Relaxed structures: Fd-3m LaNi2(111) on Fd-3m Si(111)

4 cells of LaNi2(111) on 7 of Si(111), with [1-10] along [2-31]; the film is strained by −1.3% and −1.3% in the plane and +1.5% along its normal. The learned potential PET-MAD placed the film on the substrate, for up to three pairs of terminations. DFT then relaxed up to 6 Å on each side of the interface, with the rest of the substrate held and the rest of the film rigid, and the same atoms of each slab alone.

The interface (7 H, 24 La, 48 Ni and 112 Si atoms), relaxed in r2SCAN+rVV10:
191
Lattice="-1.9202 9.9774 0 -7.6806 -6.6516 0 0 0 51.2" pbc="T T F"
H -5.749 -3.32 6.505
H -7.669 0.006 6.505
H -3.829 0.006 6.505
H -9.589 3.332 6.505
H -5.749 3.332 6.505
H -1.909 3.332 6.505
H -3.829 6.657 6.505
Si -5.752 -3.322 7.999
Si -7.672 0.004 7.999
Si -3.832 0.004 7.999
Si -9.592 3.33 7.999
Si -5.752 3.33 7.999
Si -1.911 3.33 7.999
Si -3.832 6.655 7.999
Si -7.673 -2.215 8.755
Si -3.833 -2.215 8.755
Si -5.753 1.111 8.755
Si -1.913 1.111 8.755
Si -7.673 4.437 8.755
Si -3.833 4.437 8.755
Si -1.912 7.763 8.755
Si -7.671 -2.214 11.104
Si -3.831 -2.214 11.104
Si -5.751 1.112 11.104
Si -1.911 1.112 11.104
Si -7.671 4.438 11.104
Si -3.831 4.438 11.104
Si -1.911 7.764 11.104
Si -7.671 -4.431 11.884
Si -5.751 -1.106 11.884
Si -1.911 -1.106 11.884
Si -7.671 2.22 11.884
Si -3.831 2.22 11.884
Si -5.751 5.546 11.884
Si -1.91 5.546 11.884
Si -7.681 -4.434 14.23
Si -5.76 -1.109 14.23
Si -1.92 -1.109 14.23
Si -7.681 2.217 14.23
Si -3.84 2.217 14.23
Si -5.76 5.543 14.23
Si -1.92 5.543 14.23
Si -5.76 -3.326 15.014
Si -7.681 0 15.014
Si -3.84 0 15.014
Si 0 0 15.014
Si -5.76 3.326 15.014
Si -1.92 3.326 15.014
Si -3.84 6.652 15.014
Si -5.76 -3.326 17.366
Si -7.681 0 17.366
Si -3.84 0 17.366
Si 0 0 17.366
Si -5.76 3.326 17.366
Si -1.92 3.326 17.366
Si -3.84 6.652 17.366
Si -7.681 -2.217 18.15
Si -3.84 -2.217 18.15
Si -5.76 1.109 18.15
Si -1.92 1.109 18.15
Si -7.681 4.434 18.15
Si -3.84 4.434 18.15
Si -1.92 7.76 18.15
Si -7.681 -2.217 20.502
Si -3.84 -2.217 20.502
Si -5.76 1.109 20.502
Si -1.92 1.109 20.502
Si -7.681 4.434 20.502
Si -3.84 4.434 20.502
Si -1.92 7.76 20.502
Si -7.681 -4.434 21.285
Si -5.76 -1.109 21.285
Si -1.92 -1.109 21.285
Si -7.681 2.217 21.285
Si -3.84 2.217 21.285
Si -5.76 5.543 21.285
Si -1.92 5.543 21.285
Si -7.681 -4.434 23.637
Si -5.76 -1.109 23.637
Si -1.92 -1.109 23.637
Si -7.681 2.217 23.637
Si -3.84 2.217 23.637
Si -5.76 5.543 23.637
Si -1.92 5.543 23.637
Si -5.76 -3.326 24.421
Si -7.681 0 24.421
Si -3.84 0 24.421
Si 0 0 24.421
Si -5.76 3.326 24.421
Si -1.92 3.326 24.421
Si -3.84 6.652 24.421
Si -5.765 -3.326 26.735
Si -7.669 -6.628 26.789
Si -7.673 -0.028 26.788
Si -3.858 0.041 26.772
Si -5.723 3.316 26.772
Si -1.952 3.293 26.772
Si -3.872 6.653 26.79
Si -7.705 -2.286 27.504
Si -3.891 -2.166 27.502
Si -7.615 4.449 27.502
Si -1.923 7.759 27.497
Si -5.781 1.12 27.618
Si -1.928 1.086 27.62
Si -3.824 4.439 27.619
Si -7.733 -2.465 29.829
Si -4.036 -2.057 29.828
Si -7.453 4.515 29.827
Si -1.924 7.757 29.823
Si -1.907 0.987 30.004
Si -5.88 1.149 30.002
Si -3.754 4.509 30.003
Si -7.807 2.387 30.748
Si -7.497 -4.745 30.757
Si -2.013 -1.306 30.751
Si -6.127 -1.121 30.755
Si -3.847 2.213 30.808
Si -1.715 5.56 30.753
Si -5.595 5.857 30.753
Ni -7.541 -1.066 32.733
Ni -8.755 3.971 32.731
Ni -4.84 7.051 32.732
La -4.167 -0.471 32.768
La -1.365 3.277 32.772
La -6.012 3.837 32.772
Ni -3.851 2.209 33.049
La -1.923 7.756 32.96
Ni -6.289 -4.673 34.673
Ni -4.348 -3.116 34.672
Ni -6.668 -2.214 34.669
Ni -7.176 0.293 34.734
Ni -0.521 0.28 34.73
Ni -1.438 5.308 34.749
Ni -3.842 6.046 34.724
Ni -2.36 -1.429 34.75
Ni -7.741 2.741 34.75
Ni -2.84 1.076 34.877
Ni -5.334 1.905 34.873
Ni -3.369 3.644 34.878
La -4.843 -0.6 36.114
La -0.921 2.743 36.118
La -5.783 4.469 36.117
La -1.929 7.739 36.233
Ni -5.769 -3.335 36.813
Ni -1.915 -0.041 36.875
Ni -6.76 1.659 36.876
Ni -2.866 5.002 36.877
La -7.67 -1.142 37.345
La -8.63 3.895 37.345
La -4.837 7.206 37.344
La -3.847 2.213 37.392
Ni -7.211 -3.615 38.946
Ni -5.289 -1.955 38.945
Ni -3.37 -0.289 38.946
Ni -5.766 0.542 38.946
Ni -8.171 1.374 38.946
Ni -1.449 1.371 38.945
Ni -6.249 3.034 38.945
Ni -1.925 3.868 38.946
Ni -4.33 4.7 38.946
Ni -6.726 5.531 38.946
Ni -2.409 6.36 38.945
Ni -2.885 8.856 38.946
La -7.686 -1.122 40.516
La -3.846 2.203 40.516
La -8.646 3.866 40.516
La -4.806 7.192 40.516
Ni -4.804 -0.568 41.036
Ni -0.964 2.757 41.036
Ni -5.764 4.42 41.036
Ni -1.924 7.746 41.036
La -5.763 -3.34 41.593
La -1.923 -0.015 41.593
La -6.724 1.648 41.593
La -2.883 4.974 41.593
Ni -7.689 -4.986 43.171
Ni -8.163 -2.522 43.169
Ni -3.849 -1.66 43.171
Ni -6.224 -0.839 43.173
Ni -8.649 0.003 43.171
Ni -4.322 0.804 43.169
Ni -9.123 2.467 43.169
Ni -2.384 2.486 43.173
Ni -4.809 3.329 43.171
Ni -7.184 4.149 43.173
Ni -5.282 5.793 43.169
Ni -3.343 7.475 43.173
La -5.752 -3.325 44.72
La -1.912 0.001 44.72
La -6.712 1.664 44.72
La -2.872 4.99 44.72

The strained slab of Fd-3m LaNi2(111) alone (24 La and 48 Ni atoms), relaxed in r2SCAN+rVV10:
72
Lattice="-1.9202 9.9774 0 -7.6806 -6.6516 0 0 0 25.6" pbc="T T F"
La -4.812 -0.552 6.748
La -0.978 2.785 6.747
La -5.786 4.441 6.747
La -1.936 7.767 6.748
Ni -7.696 -1.12 6.941
Ni -3.856 2.206 6.94
Ni -8.656 3.869 6.941
Ni -4.816 7.195 6.941
Ni -6.242 -4.683 8.741
Ni -4.372 -3.062 8.74
Ni -6.706 -2.253 8.74
Ni -2.4 -1.357 8.741
Ni -7.201 0.306 8.741
Ni -0.531 0.264 8.74
Ni -2.866 1.073 8.739
Ni -5.332 1.927 8.739
Ni -7.667 2.735 8.74
Ni -3.361 3.632 8.74
Ni -1.491 5.253 8.74
Ni -3.826 6.061 8.74
La -4.811 -0.56 10.166
La -0.971 2.764 10.165
La -5.77 4.427 10.165
La -1.93 7.753 10.166
Ni -5.769 -3.329 10.849
Ni -1.929 -0.003 10.849
Ni -6.729 1.66 10.849
Ni -2.889 4.985 10.849
La -7.687 -1.105 11.359
La -3.846 2.221 11.359
La -8.647 3.884 11.359
La -4.807 7.21 11.359
Ni -7.212 -3.609 12.941
Ni -5.291 -1.949 12.939
Ni -3.372 -0.283 12.941
Ni -5.767 0.548 12.94
Ni -8.172 1.38 12.941
Ni -1.45 1.377 12.939
Ni -6.251 3.04 12.939
Ni -1.927 3.874 12.94
Ni -4.332 4.705 12.941
Ni -6.727 5.536 12.94
Ni -2.41 6.365 12.939
Ni -2.887 8.862 12.94
La -7.688 -1.117 14.511
La -3.848 2.209 14.511
La -8.648 3.872 14.511
La -4.808 7.198 14.511
Ni -4.806 -0.563 15.031
Ni -0.966 2.763 15.031
Ni -5.766 4.426 15.031
Ni -1.926 7.752 15.031
La -5.765 -3.335 15.587
La -1.925 -0.009 15.587
La -6.725 1.654 15.587
La -2.885 4.98 15.587
Ni -7.691 -4.98 17.166
Ni -8.164 -2.516 17.163
Ni -3.851 -1.654 17.166
Ni -6.225 -0.834 17.168
Ni -8.651 0.009 17.166
Ni -4.324 0.81 17.163
Ni -9.124 2.473 17.163
Ni -2.385 2.492 17.168
Ni -4.811 3.335 17.166
Ni -7.185 4.155 17.168
Ni -5.284 5.799 17.163
Ni -3.345 7.481 17.168
La -5.753 -3.319 18.714
La -1.913 0.007 18.714
La -6.714 1.67 18.714
La -2.873 4.996 18.714

The interface (7 H, 24 La, 48 Ni and 112 Si atoms), relaxed in r2SCAN+rVV10:
191
Lattice="-1.9202 9.9774 0 -7.6806 -6.6516 0 0 0 51.84" pbc="T T F"
H -5.749 -3.32 6.65
H -7.669 0.006 6.65
H -3.829 0.006 6.65
H -9.589 3.332 6.65
H -5.749 3.332 6.65
H -1.909 3.332 6.65
H -3.829 6.657 6.65
Si -5.752 -3.322 8.144
Si -7.672 0.004 8.144
Si -3.832 0.004 8.144
Si -9.592 3.33 8.144
Si -5.752 3.33 8.144
Si -1.911 3.33 8.144
Si -3.832 6.655 8.144
Si -7.673 -2.215 8.9
Si -3.833 -2.215 8.9
Si -5.753 1.111 8.9
Si -1.913 1.111 8.9
Si -7.673 4.437 8.9
Si -3.833 4.437 8.9
Si -1.912 7.763 8.9
Si -7.671 -2.214 11.249
Si -3.831 -2.214 11.249
Si -5.751 1.112 11.249
Si -1.911 1.112 11.249
Si -7.671 4.438 11.249
Si -3.831 4.438 11.249
Si -1.911 7.764 11.249
Si -7.671 -4.431 12.029
Si -5.751 -1.106 12.029
Si -1.911 -1.106 12.029
Si -7.671 2.22 12.029
Si -3.831 2.22 12.029
Si -5.751 5.546 12.029
Si -1.91 5.546 12.029
Si -7.681 -4.434 14.376
Si -5.76 -1.109 14.376
Si -1.92 -1.109 14.376
Si -7.681 2.217 14.376
Si -3.84 2.217 14.376
Si -5.76 5.543 14.376
Si -1.92 5.543 14.376
Si -5.76 -3.326 15.16
Si -7.681 0 15.16
Si -3.84 0 15.16
Si 0 0 15.16
Si -5.76 3.326 15.16
Si -1.92 3.326 15.16
Si -3.84 6.652 15.16
Si -5.76 -3.326 17.511
Si -7.681 0 17.511
Si -3.84 0 17.511
Si 0 0 17.511
Si -5.76 3.326 17.511
Si -1.92 3.326 17.511
Si -3.84 6.652 17.511
Si -7.681 -2.217 18.295
Si -3.84 -2.217 18.295
Si -5.76 1.109 18.295
Si -1.92 1.109 18.295
Si -7.681 4.434 18.295
Si -3.84 4.434 18.295
Si -1.92 7.76 18.295
Si -7.681 -2.217 20.647
Si -3.84 -2.217 20.647
Si -5.76 1.109 20.647
Si -1.92 1.109 20.647
Si -7.681 4.434 20.647
Si -3.84 4.434 20.647
Si -1.92 7.76 20.647
Si -7.681 -4.434 21.431
Si -5.76 -1.109 21.431
Si -1.92 -1.109 21.431
Si -7.681 2.217 21.431
Si -3.84 2.217 21.431
Si -5.76 5.543 21.431
Si -1.92 5.543 21.431
Si -7.681 -4.434 23.782
Si -5.76 -1.109 23.782
Si -1.92 -1.109 23.782
Si -7.681 2.217 23.782
Si -3.84 2.217 23.782
Si -5.76 5.543 23.782
Si -1.92 5.543 23.782
Si -5.76 -3.326 24.566
Si -7.681 0 24.566
Si -3.84 0 24.566
Si 0 0 24.566
Si -5.76 3.326 24.566
Si -1.92 3.326 24.566
Si -3.84 6.652 24.566
Si -5.762 -3.333 26.922
Si -7.685 -0.001 26.921
Si -3.869 -0.014 26.921
Si -9.584 3.31 26.92
Si -5.761 3.33 26.922
Si -1.923 3.35 26.92
Si -3.851 6.651 26.922
Si -1.925 1.106 27.599
Si -7.669 -2.216 27.707
Si -3.849 -2.23 27.721
Si -5.775 1.12 27.709
Si -7.673 4.433 27.718
Si -3.85 4.442 27.72
Si -1.93 7.744 27.707
Si -1.926 1.105 29.918
Si -7.626 -2.203 30.056
Si -3.88 -2.173 30.084
Si -5.807 1.15 30.06
Si -7.709 4.38 30.08
Si -3.786 4.44 30.083
Si -1.944 7.7 30.057
Si -7.729 -4.456 30.822
Si -1.919 -1.065 30.826
Si -3.807 2.186 30.829
Si -5.764 5.539 30.859
Si -5.761 -1.004 30.967
Si -7.782 2.168 30.962
Si -1.834 5.483 30.967
La -5.959 -3.23 32.879
La -5.762 3.104 32.883
La -3.66 6.762 32.882
La -1.92 1.103 33.126
Ni -7.683 -3.931 35.012
Ni -8.137 -1.419 34.969
Ni -3.823 -0.534 34.991
Ni -6.237 0.305 34.97
Ni -8.68 1.085 34.971
Ni -4.281 1.943 35.011
Ni -9.156 3.592 34.989
Ni -2.377 3.553 34.992
Ni -4.758 4.437 35.021
Ni -7.204 5.217 35.017
Ni -5.314 6.94 35.018
Ni -3.395 8.602 35.013
La -5.758 -2.158 36.262
La -6.783 2.727 36.265
La -2.824 6.037 36.269
La -1.922 1.086 36.454
Ni -7.682 -0.013 37.025
Ni -6.717 -5.005 37.081
Ni -2.882 -1.683 37.083
Ni -3.843 3.312 37.083
La -4.847 0.561 37.608
La -0.92 3.893 37.609
La -5.761 5.535 37.597
La -1.911 8.802 37.608
Ni -6.242 -3.625 39.161
Ni -4.323 -1.959 39.163
Ni -6.719 -1.128 39.162
Ni -2.402 -0.299 39.161
Ni -7.202 1.364 39.161
Ni -0.483 1.367 39.163
Ni -2.878 2.198 39.162
Ni -5.283 3.03 39.163
Ni -7.679 3.861 39.162
Ni -3.362 4.69 39.161
Ni -1.443 6.355 39.163
Ni -3.838 7.186 39.162
La -4.797 0.531 40.749
La -0.956 3.857 40.749
La -5.757 5.52 40.749
La -1.916 8.846 40.749
Ni -5.758 -2.241 41.226
Ni -1.917 1.085 41.226
Ni -6.718 2.748 41.226
Ni -2.877 6.074 41.226
La -6.716 -5.014 41.89
La -2.876 -1.688 41.89
La -7.676 -0.025 41.89
La -3.836 3.301 41.89
Ni -4.831 -3.315 43.341
Ni -7.153 -2.509 43.338
Ni -5.294 -0.897 43.343
Ni -0.99 0.011 43.341
Ni -3.312 0.817 43.338
Ni -5.79 1.674 43.341
Ni -1.454 2.429 43.343
Ni -8.113 2.48 43.338
Ni -6.254 4.091 43.343
Ni -1.95 5 43.341
Ni -4.272 5.806 43.338
Ni -2.414 7.417 43.343
Ni -4.789 0.537 45.133
Ni -0.948 3.863 45.133
Ni -5.749 5.526 45.133
Ni -1.908 8.852 45.133
La -6.725 -5.008 45.215
La -2.885 -1.682 45.215
La -7.685 -0.019 45.215
La -3.845 3.307 45.215

The strained slab of Fd-3m LaNi2(111) alone (24 La and 48 Ni atoms), relaxed in r2SCAN+rVV10:
72
Lattice="-1.9202 9.9774 0 -7.6806 -6.6516 0 0 0 25.6" pbc="T T F"
La -6.327 -1.855 6.835
La -2.485 1.444 6.837
La -7.304 3.105 6.835
La -3.464 6.415 6.833
Ni -7.332 -6.325 8.445
Ni -3.49 -3.001 8.442
Ni -8.291 -1.34 8.442
Ni -6.341 0.32 8.437
Ni -8.736 1.115 8.449
Ni -4.451 1.985 8.442
Ni -2.499 3.638 8.435
Ni -7.299 5.302 8.435
Ni -3.46 8.627 8.432
Ni -7.773 -3.87 8.453
Ni -3.936 -0.548 8.451
Ni -4.895 4.438 8.451
La -5.765 -2.24 9.994
La -1.923 1.088 9.996
La -6.724 2.756 9.995
La -2.881 6.082 9.992
Ni -6.722 -5.004 10.569
Ni -2.882 -1.679 10.568
Ni -7.683 -0.016 10.569
Ni -3.842 3.31 10.568
La -4.794 0.537 11.127
La -0.954 3.863 11.127
La -5.75 5.528 11.129
La -1.913 8.853 11.129
Ni -6.242 -3.618 12.682
Ni -4.324 -1.952 12.684
Ni -6.719 -1.121 12.684
Ni -2.402 -0.292 12.682
Ni -7.203 1.371 12.682
Ni -0.483 1.373 12.684
Ni -2.879 2.204 12.684
Ni -5.284 3.036 12.684
Ni -7.679 3.867 12.684
Ni -3.362 4.696 12.682
Ni -1.443 6.362 12.684
Ni -3.839 7.193 12.684
La -4.797 0.538 14.27
La -0.957 3.864 14.27
La -5.757 5.527 14.27
La -1.917 8.852 14.27
Ni -5.758 -2.234 14.747
Ni -1.918 1.092 14.747
Ni -6.718 2.755 14.747
Ni -2.878 6.08 14.747
La -6.717 -5.007 15.411
La -2.877 -1.681 15.411
La -7.677 -0.018 15.411
La -3.837 3.308 15.411
Ni -4.831 -3.308 16.863
Ni -7.153 -2.502 16.859
Ni -5.295 -0.891 16.864
Ni -0.991 0.018 16.863
Ni -3.313 0.824 16.859
Ni -5.791 1.681 16.863
Ni -1.454 2.435 16.864
Ni -8.113 2.487 16.859
Ni -6.255 4.098 16.864
Ni -1.951 5.006 16.863
Ni -4.273 5.813 16.859
Ni -2.414 7.424 16.864
La -6.726 -5.001 18.736
La -2.885 -1.675 18.736
La -7.686 -0.012 18.736
Ni -4.789 0.544 18.654
La -3.845 3.314 18.736
Ni -0.949 3.87 18.654
Ni -5.749 5.533 18.654
Ni -1.909 8.858 18.654
